Relaxed structures: R3m RbIO3(11-20) on Cmcm Sr2Ta2O7(010)

3 cells of RbIO3(11-20) on 4 of Sr2Ta2O7(010), with [0001] along [100]; the film is strained by +4.0% and +2.1% in the plane and −1.9% along its normal. The learned potential PET-MAD placed the film on the substrate, for up to three pairs of terminations. DFT then relaxed up to 6 Å on each side of the interface, with the rest of the substrate held and the rest of the film rigid, and the same atoms of each slab alone.

The interface (18 I, 166 O, 18 Rb, 32 Sr and 32 Ta atoms), relaxed in r2SCAN+rVV10:
266
Lattice="7.9098 0 0 0 11.3787 0 0 0 57.6" pbc="T T F"
O 1.979 2.858 6.678
O 5.934 2.858 6.678
O 1.978 5.657 6.69
O 5.933 5.657 6.69
O 1.979 8.547 6.678
O 5.934 8.547 6.678
O 1.978 11.347 6.69
O 5.933 11.347 6.69
Sr 0 4.257 7.184
Sr 3.955 4.257 7.184
Sr 0 9.946 7.184
Sr 3.955 9.946 7.184
Ta 1.979 1.418 7.797
Ta 5.934 1.418 7.797
Ta 1.979 7.107 7.797
Ta 5.934 7.107 7.797
O 0 1.422 8.16
O 3.955 1.422 8.16
O 0 7.112 8.16
O 3.955 7.112 8.16
O 1.977 0.03 9.527
O 5.932 0.03 9.527
O 1.975 2.824 9.519
O 5.929 2.824 9.519
O 1.977 5.72 9.527
O 5.932 5.72 9.527
O 1.975 8.513 9.519
O 5.929 8.513 9.519
Sr 0.005 1.424 10.764
Sr 3.96 1.424 10.764
Ta 1.982 4.268 10.751
Ta 5.937 4.268 10.751
Sr 0.005 7.113 10.764
Sr 3.96 7.113 10.764
Ta 1.982 9.958 10.751
Ta 5.937 9.958 10.751
O 0 4.267 10.96
O 3.955 4.267 10.96
O 0 9.956 10.96
O 3.955 9.956 10.96
O 1.977 0 12.241
O 5.932 0 12.241
O 1.977 2.845 12.241
O 5.932 2.845 12.241
O 1.977 5.689 12.241
O 5.932 5.689 12.241
O 1.977 8.534 12.241
O 5.932 8.534 12.241
O 0 1.422 13.523
O 3.955 1.422 13.523
O 0 7.112 13.523
O 3.955 7.112 13.523
Ta 1.977 1.422 13.738
Ta 5.932 1.422 13.738
Sr 0 4.267 13.696
Sr 3.955 4.267 13.696
Ta 1.977 7.112 13.738
Ta 5.932 7.112 13.738
Sr 0 9.956 13.696
Sr 3.955 9.956 13.696
O 1.977 2.893 14.946
O 5.932 2.893 14.946
O 1.977 5.641 14.946
O 5.932 5.641 14.946
O 1.977 8.582 14.946
O 5.932 8.582 14.946
O 1.977 11.331 14.946
O 5.932 11.331 14.946
O 0 4.267 16.306
O 3.955 4.267 16.306
O 0 9.956 16.306
O 3.955 9.956 16.306
Ta 1.977 4.267 16.592
Ta 5.932 4.267 16.592
Ta 1.977 9.956 16.592
Ta 5.932 9.956 16.592
O 1.977 2.907 17.863
O 5.932 2.907 17.863
O 1.977 5.627 17.863
O 5.932 5.627 17.863
O 1.977 8.596 17.863
O 5.932 8.596 17.863
O 1.977 11.317 17.863
O 5.932 11.317 17.863
Sr 0 1.422 18.029
Sr 3.955 1.422 18.029
Sr 0 7.112 18.029
Sr 3.955 7.112 18.029
Sr 1.977 4.267 20.045
Sr 5.932 4.267 20.045
Sr 1.977 9.956 20.045
Sr 5.932 9.956 20.045
O 0 0.062 20.212
O 3.955 0.062 20.212
O 0 2.783 20.212
O 3.955 2.783 20.212
O 0 5.751 20.212
O 3.955 5.751 20.212
O 0 8.472 20.212
O 3.955 8.472 20.212
Ta 0 1.422 21.483
Ta 3.955 1.422 21.483
Ta 0 7.112 21.483
Ta 3.955 7.112 21.483
O 1.977 1.422 21.769
O 5.932 1.422 21.769
O 1.977 7.112 21.769
O 5.932 7.112 21.769
O 0 0.048 23.129
O 3.955 0.048 23.129
O 0 2.796 23.129
O 3.955 2.796 23.129
O 0 5.737 23.129
O 3.955 5.737 23.129
O 0 8.486 23.129
O 3.955 8.486 23.129
Ta 0 4.267 24.337
Ta 3.955 4.267 24.337
Ta 0 9.956 24.337
Ta 3.955 9.956 24.337
Sr 1.977 1.422 24.379
Sr 5.932 1.422 24.379
Sr 1.977 7.112 24.379
Sr 5.932 7.112 24.379
O 1.977 4.267 24.552
O 5.932 4.267 24.552
O 1.977 9.956 24.552
O 5.932 9.956 24.552
O 0 0 25.834
O 3.955 0 25.834
O 0 2.845 25.834
O 3.955 2.845 25.834
O 0 5.689 25.834
O 3.955 5.689 25.834
O 0 8.534 25.834
O 3.955 8.534 25.834
O 1.978 1.417 27.113
O 5.93 7.193 27.102
O 5.935 1.438 27.152
O 1.977 7.056 27.158
Ta 0.001 1.425 27.311
Ta 3.955 1.421 27.314
Sr 1.978 4.292 27.268
Sr 5.929 4.255 27.329
Ta 3.964 7.115 27.338
Ta 7.899 7.116 27.341
Sr 1.972 9.936 27.326
Sr 5.931 9.944 27.303
O 4.083 5.635 28.526
O 7.788 5.614 28.498
O 0.066 11.333 28.53
O 3.895 11.308 28.493
O 0.089 2.844 28.572
O 3.881 2.832 28.586
O 0.051 8.524 28.608
O 3.884 8.534 28.595
O 1.993 4.457 29.77
O 5.935 9.945 29.845
O 5.932 4.13 30.028
O 1.962 9.986 29.972
Ta 0.034 4.317 30.238
Ta 3.919 4.324 30.263
Ta 3.981 10.032 30.258
Ta 7.87 10.057 30.287
Sr 1.966 1.441 30.385
Sr 2.004 7.283 30.931
O 3.929 0.169 31.256
O 0.085 5.781 31.32
Sr 5.963 7.133 31.251
O 7.846 0.153 31.358
O 0.309 2.927 31.395
O 3.676 2.927 31.422
O 3.936 5.75 31.415
Sr 5.909 1.817 31.505
O 4.028 8.674 31.494
O 7.864 8.687 31.524
O 6.264 3.791 33.124
O 1.77 7.398 33.387
O 5.113 0.829 33.671
O 6.123 6.532 33.71
Rb 1.201 4.643 33.961
I 3.449 1.249 34.207
I 5.35 4.927 34.19
I 0.546 8.47 34.188
O 1.481 10.017 34.245
Rb 7.617 0.756 34.413
Rb 4.182 8.788 34.38
O 3.652 2.975 34.674
O 6.255 4.601 35.717
O 3.481 0.407 35.796
O 3.663 6.161 35.949
O 0.816 7.888 35.876
O 1.075 2.46 35.977
O 6.385 9.914 35.953
O 6.401 0.906 37.373
I 0.212 3.152 37.411
I 2.823 6.887 37.384
O 3.667 8.504 37.402
I 5.528 10.692 37.358
Rb 4.021 3.176 37.503
O 1.046 4.759 37.51
Rb 6.614 6.9 37.483
Rb 1.439 10.603 37.461
O 1.087 2.268 38.742
O 3.724 6.061 38.742
O 6.361 9.854 38.742
O 3.717 0.378 39.184
O 6.354 4.171 39.184
O 1.081 7.963 39.184
I 2.812 1.252 40.516
Rb 6.659 1.261 40.518
O 3.522 2.934 40.516
I 5.449 5.045 40.516
Rb 1.386 5.054 40.518
O 6.159 6.727 40.516
I 0.176 8.838 40.516
Rb 4.022 8.847 40.518
O 0.886 10.52 40.516
O 3.724 0.372 41.84
O 6.361 4.165 41.84
O 1.087 7.958 41.84
O 1.081 2.274 42.283
O 3.717 6.067 42.283
O 6.354 9.86 42.283
O 6.159 1.038 43.614
I 0.176 3.149 43.615
Rb 4.022 3.157 43.617
O 0.886 4.831 43.614
I 2.812 6.941 43.615
Rb 6.659 6.95 43.617
O 3.522 8.623 43.614
Rb 1.386 10.743 43.617
I 5.449 10.734 43.615
O 1.087 2.268 44.938
O 3.724 6.061 44.938
O 6.361 9.854 44.938
O 3.717 0.378 45.381
O 6.354 4.171 45.381
O 1.081 7.963 45.381
I 2.812 1.237 46.73
Rb 6.605 1.232 46.701
O 3.68 2.851 46.71
Rb 1.332 5.025 46.701
I 5.449 5.029 46.73
O 6.317 6.644 46.71
I 0.176 8.822 46.73
Rb 3.968 8.818 46.701
O 1.044 10.437 46.71
O 3.622 0.497 48.199
O 0.857 2.405 48.21
O 6.259 4.29 48.199
O 3.494 6.198 48.21
O 0.985 8.083 48.199
O 6.13 9.991 48.21
O 6.398 0.914 49.815
Rb 4.115 3.114 49.781
O 1.125 4.707 49.815
Rb 6.752 6.907 49.781
O 3.762 8.5 49.815
Rb 1.479 10.7 49.781
I 0.386 3.032 49.859
I 3.023 6.825 49.859
I 5.66 10.618 49.859
O 1.578 2.108 50.866
O 4.215 5.901 50.866
O 6.851 9.694 50.866

The strained slab of R3m RbIO3(11-20) alone (18 I, 54 O and 18 Rb atoms), relaxed in r2SCAN+rVV10:
90
Lattice="7.9098 0 0 0 11.3787 0 0 0 30.72" pbc="T T F"
O 4.22 0.202 6.59
O 6.856 3.994 6.591
O 1.582 7.785 6.589
I 3.049 1.125 7.595
Rb 6.778 1.18 7.649
O 3.802 2.78 7.639
I 5.686 4.918 7.595
O 6.439 6.573 7.637
I 0.413 8.709 7.594
O 1.167 10.364 7.636
Rb 1.505 4.973 7.65
Rb 4.139 8.768 7.651
O 3.526 0.497 9.225
O 1.007 2.355 9.232
O 6.163 4.293 9.226
O 3.644 6.149 9.232
O 0.89 8.084 9.225
O 6.281 9.942 9.232
O 6.356 0.897 10.707
I 0.214 3.091 10.696
O 1.083 4.689 10.706
I 2.851 6.885 10.697
O 3.719 8.483 10.707
I 5.487 10.677 10.696
Rb 4.011 3.098 10.752
Rb 6.647 6.892 10.751
Rb 1.373 10.684 10.751
O 1.115 2.243 12.036
O 3.752 6.036 12.036
O 6.388 9.829 12.036
O 3.745 0.352 12.479
O 6.382 4.145 12.479
O 1.108 7.938 12.479
I 2.84 1.227 13.81
Rb 6.687 1.236 13.813
O 3.55 2.909 13.81
Rb 1.413 5.029 13.813
I 5.477 5.02 13.81
O 6.187 6.702 13.81
I 0.204 8.813 13.81
Rb 4.05 8.821 13.813
O 0.914 10.495 13.81
O 3.752 0.347 15.134
O 6.388 4.139 15.134
O 1.115 7.932 15.134
O 1.108 2.249 15.577
O 3.745 6.042 15.577
O 6.382 9.835 15.577
O 6.187 1.012 16.909
I 0.204 3.123 16.909
Rb 4.05 3.132 16.911
O 0.914 4.805 16.909
I 2.84 6.916 16.909
Rb 6.687 6.925 16.911
O 3.55 8.598 16.909
Rb 1.413 10.718 16.911
I 5.477 10.709 16.909
O 1.115 2.243 18.233
O 3.752 6.036 18.233
O 6.388 9.829 18.233
O 3.745 0.352 18.675
O 6.382 4.145 18.675
O 1.108 7.938 18.675
I 2.84 1.211 20.024
Rb 6.633 1.206 19.995
O 3.708 2.826 20.004
Rb 1.359 4.999 19.995
I 5.477 5.004 20.024
O 6.345 6.619 20.004
I 0.204 8.797 20.024
Rb 3.996 8.792 19.995
O 1.071 10.412 20.004
O 3.65 0.472 21.493
O 0.885 2.38 21.504
O 6.286 4.264 21.493
O 3.522 6.173 21.504
O 1.013 8.057 21.493
O 6.158 9.966 21.504
O 6.426 0.889 23.11
Rb 4.143 3.089 23.075
O 1.153 4.682 23.11
Rb 6.78 6.881 23.075
O 3.79 8.475 23.11
Rb 1.506 10.674 23.075
I 0.414 3.007 23.153
I 3.051 6.8 23.153
I 5.688 10.593 23.153
O 1.606 2.083 24.16
O 4.242 5.876 24.16
O 6.879 9.668 24.16
